Relaxed structures: P-3m1 HfTe2(0001) on P-3m1 SrZn2P2(0001)

1 cell of HfTe2(0001) on 1 of SrZn2P2(0001), with [2-1-10] along [11-20]; the film is strained by +2.6% and +2.6% in the plane and −2.1% along its normal. The learned potential PET-MAD placed the film on the substrate, for up to three pairs of terminations. DFT then relaxed up to 6 Å on each side of the interface, with the rest of the substrate held and the rest of the film rigid, and the same atoms of each slab alone.

The interface (2 Hf, 8 P, 4 Sr, 4 Te and 8 Zn atoms), relaxed in r2SCAN+rVV10:
26
Lattice="4.0681 0 0 -2.034 3.523 0 0 0 53.76" pbc="T T F"
Zn 2.032 1.176 7.391
P -0.003 2.349 7.738
Sr 4.066 0.001 9.804
P 2.033 1.174 11.739
Zn 0 2.349 12.403
Zn 2.034 1.174 14.246
P 0 2.349 14.913
Sr 0 0 16.864
P 2.034 1.174 18.815
Zn 0 2.349 19.482
Zn 2.034 1.174 21.325
P 0 2.349 21.992
Sr 0 0 23.943
P 2.034 1.174 25.894
Zn 0 2.349 26.561
Zn 2.034 1.174 28.404
P 0.004 2.346 29.054
Sr -2.031 3.522 31.039
P 2.033 1.175 33
Zn 0.004 2.346 33.509
Te 0.004 2.358 36.331
Hf 0.006 0.009 38.039
Te 2.046 1.18 39.729
Te 0.015 2.361 42.992
Hf 0.014 0.004 44.688
Te 2.05 1.184 46.392

The slab of P-3m1 SrZn2P2(0001) alone (8 P, 4 Sr and 8 Zn atoms), relaxed in r2SCAN+rVV10:
20
Lattice="4.0681 0 0 -2.034 3.523 0 0 0 40.32" pbc="T T F"
Zn 2.032 1.176 7.148
P -0.003 2.349 7.495
Sr 4.066 0.001 9.561
P 2.033 1.174 11.496
Zn 0 2.349 12.16
Zn 2.034 1.174 14.003
P 0 2.349 14.67
Sr 0 0 16.621
P 2.034 1.174 18.572
Zn 0 2.349 19.239
Zn 2.034 1.174 21.082
P 0 2.349 21.749
Sr 0 0 23.7
P 2.034 1.174 25.651
Zn 0 2.349 26.318
Zn 2.034 1.174 28.161
P -0.001 2.346 28.828
Sr 2.032 3.521 30.763
P 2.033 1.171 32.83
Zn -0.001 2.345 33.172

The strained slab of P-3m1 HfTe2(0001) alone (2 Hf and 4 Te atoms), relaxed in r2SCAN+rVV10:
6
Lattice="4.0681 0 0 -2.034 3.523 0 0 0 24" pbc="T T F"
Te 0.009 2.373 6.955
Hf 0.008 0.021 8.657
Te 2.042 1.198 10.354
Te 0.014 2.37 13.645
Hf 0.013 0.012 15.341
Te 2.049 1.193 17.045
